Relaxed point defects in Tl2HgSiSe4 (I-42m)

Each is one defect in a periodic cell, named by the atoms that it adds and removes. Nearby atoms may have rearranged, and its site needn't be the most stable one. Unless it was free, the lattice is the bulk crystal's, which may come from another functional.

As in place of one Se atom (AsHg6Se23Si6Tl12, charge -1), loosely relaxed in r2SCAN+rVV10:
48
Lattice="-7.9688 7.9688 0 7.9688 7.9688 0 3.9844 3.9844 -10.1163" pbc="T T T"
Si 0.064 8.023 -10.115
Tl 4.011 8.296 -10.098
Tl 0.033 12.066 -10.079
Hg 4.022 12.171 -10.098
Se 6.808 9.399 -8.761
Se 1.401 14.766 -8.765
Se 1.374 6.765 -8.708
Se -1.199 9.342 -8.72
Se 2.778 18.697 -8.165
Se 2.745 10.713 -8.123
Se 5.378 13.281 -8.117
As -2.455 13.364 -8.127
Hg 7.703 7.723 -6.837
Hg -0.206 7.785 -6.759
Tl 3.95 7.886 -6.779
Si -3.847 12.01 -6.815
Tl 3.807 16.034 -6.75
Tl 0.022 11.843 -6.706
Tl 8.11 11.764 -6.728
Si 4.07 11.981 -6.739
Se 2.745 5.269 -5.392
Se -2.66 10.647 -5.347
Se 5.308 10.657 -5.326
Se 2.75 13.244 -5.349
Se 1.26 9.184 -4.785
Se 1.276 17.168 -4.804
Se -1.33 6.595 -4.698
Se -1.309 14.557 -4.72
Hg -4.258 11.648 -3.458
Tl -0.103 3.911 -3.357
Tl 3.867 7.797 -3.408
Si -0.011 7.925 -3.358
Hg 3.736 11.671 -3.383
Si 0.022 15.886 -3.388
Tl -4.047 7.783 -3.349
Tl -0.045 11.833 -3.345
Se 6.634 9.23 -2.074
Se -1.327 9.243 -2.01
Se 1.287 14.649 -1.962
Se 1.287 6.682 -1.934
Se -2.678 13.254 -1.56
Se -2.698 5.261 -1.491
Se 2.67 2.745 -1.283
Se 2.657 10.638 -1.235
Hg 0.262 0.651 -0.036
Si 4.083 4.093 -0.041
Tl 4.313 8.011 -0.028
Tl 0.019 12.4 -0.014

As in place of one Se atom (AsHg6Se23Si6Tl12, charge +1), loosely relaxed in r2SCAN+rVV10:
48
Lattice="-7.9688 7.9688 0 7.9688 7.9688 0 3.9844 3.9844 -10.1163" pbc="T T T"
Hg 4.076 4.895 -10.077
Si 7.896 8.037 -10.069
Tl 8.166 12.171 -10.068
Se 1.352 6.883 -8.726
Se -1.264 9.397 -8.746
Se 1.21 14.679 -8.703
Se 6.71 9.38 -8.641
Se 2.722 10.847 -8.228
Se 2.568 18.315 -8.223
Se 5.405 13.309 -8.081
As 5.124 5.255 -7.793
Si -3.941 11.358 -6.896
Hg -0.375 7.718 -6.83
Tl 3.712 8.412 -6.753
Si 4.041 12.014 -6.752
Tl 3.584 15.718 -6.779
Hg 7.614 7.692 -6.703
Tl 0.037 11.691 -6.696
Tl 8.144 11.699 -6.684
Se 3.249 5.386 -6.132
Se 5.35 10.69 -5.388
Se -2.764 10.219 -5.318
Se 2.651 13.129 -5.314
Se 1.233 9.247 -4.817
Se 1.213 17.11 -4.755
Se -1.296 6.56 -4.701
Se -1.318 14.455 -4.586
Tl -4.175 7.65 -3.398
Tl 3.919 7.75 -3.426
Si -0.02 7.954 -3.405
Hg 3.976 11.637 -3.355
Tl 0.06 3.852 -3.288
Tl 0.31 11.88 -3.25
Si -0.043 15.87 -3.293
Hg -3.409 11.439 -3.184
Se 6.53 9.285 -2.072
Se 1.3 6.74 -1.974
Se -1.321 9.278 -2.026
Se 1.193 14.782 -1.729
Se -2.698 5.325 -1.528
Se 5.156 5.316 -1.455
Se 2.619 2.737 -1.307
Se 2.691 10.676 -1.268
Tl -3.826 8.099 -0.102
Hg 0.217 8.351 -0.054
Si -3.943 4.129 -0.021
Tl 0.014 4.464 -0.007
Tl -0.027 12.316 -0.017

As in place of one Se atom (AsHg6Se23Si6Tl12, atomic moments summing to 0.6 μB), relaxed in r2SCAN+rVV10:
48
Lattice="-7.9688 7.9688 0 7.9688 7.9688 0 3.9844 3.9844 -10.1163" pbc="T T T"
Tl 4.107 7.992 -10.053
Tl 4.093 16.072 -10.069
Se -1.169 9.369 -8.8
Se 6.792 9.378 -8.821
Se 1.332 14.712 -8.676
Se 1.313 6.737 -8.626
Se 2.681 10.68 -8.191
Se 2.72 18.642 -8.188
Se 5.238 13.305 -8.082
As 5.262 5.485 -8.043
Si 3.929 3.983 -6.752
Hg -0.59 7.789 -6.802
Hg 7.421 7.797 -6.82
Tl 7.958 11.751 -6.776
Tl -0.112 11.967 -6.843
Tl 3.539 8.016 -6.688
Si 3.931 11.957 -6.748
Tl 3.57 16.02 -6.701
Se -2.687 10.687 -5.37
Se 5.212 10.65 -5.364
Se 2.57 13.192 -5.369
Se 2.603 5.249 -5.343
Se 1.213 9.226 -4.843
Se 9.184 9.218 -4.828
Se -1.371 6.601 -4.657
Se 6.605 6.603 -4.662
Tl 0.008 3.87 -3.373
Hg 3.926 4.027 -3.391
Si 0.017 7.935 -3.382
Tl -4.012 8.174 -3.399
Tl 0.026 11.815 -3.384
Hg 3.863 11.949 -3.37
Si 0.008 15.912 -3.373
Tl 3.951 8.149 -3.344
Se 1.358 6.644 -2.025
Se -1.199 9.259 -1.959
Se 1.352 14.594 -2.039
Se 6.778 9.243 -1.944
Se -2.575 5.221 -1.47
Se -2.56 13.217 -1.481
Se -5.216 10.694 -1.348
Se 2.74 10.65 -1.298
Tl -3.537 8.024 -0.097
Si -3.86 4.006 -0.006
Hg 0.331 7.962 -0.002
Tl 4.53 8.026 -0.034
Hg -7.173 8.185 -0.03
Si -3.852 12.001 -0.027
